Relaxed crystal structures

Ca2Sn (Fm-3m), relaxed in r2SCANh:
{"group": "Fm-3m", "cell": {"a": 7.544}, "sites": [["Ca", "8c", 0.25, 0.25, 0.25], ["Sn", "4a", 0, 0, 0]]}

KNaCa3Sn2 (R3m), relaxed in r2SCAN:
{"group": "R3m", "cell": {"a": 5.43, "c": 27.189}, "sites": [["Sn", "3a", 0, 0, 0], ["Sn", "3a", 0, 0, 0.4991], ["K", "3a", 0, 0, 0.7554], ["Na", "3a", 0, 0, 0.1443], ["Ca", "3a", 0, 0, 0.369], ["Ca", "3a", 0, 0, 0.6172], ["Ca", "3a", 0, 0, 0.8792]]}

SrCa3Sn2 (I-42d), relaxed in r2SCAN:
{"group": "I-42d", "cell": {"a": 7.666, "c": 15.327}, "sites": [["Sr", "4a", 0, 0, 0], ["Ca", "4b", 0, 0, 0.5], ["Ca", "8c", 0, 0, 0.2507], ["Sn", "8d", 0.2586, 0.25, 0.125]]}

KNaCaSn (P4/nmm), relaxed in r2SCANh:
{"group": "P4/nmm", "origin": 2, "cell": {"a": 5.627, "c": 7.915}, "sites": [["K", "2c", 0.25, 0.25, 0.2102], ["Na", "2a", 0.75, 0.25, 0], ["Ca", "2b", 0.75, 0.25, 0.5], ["Sn", "2c", 0.25, 0.25, 0.7278]]}
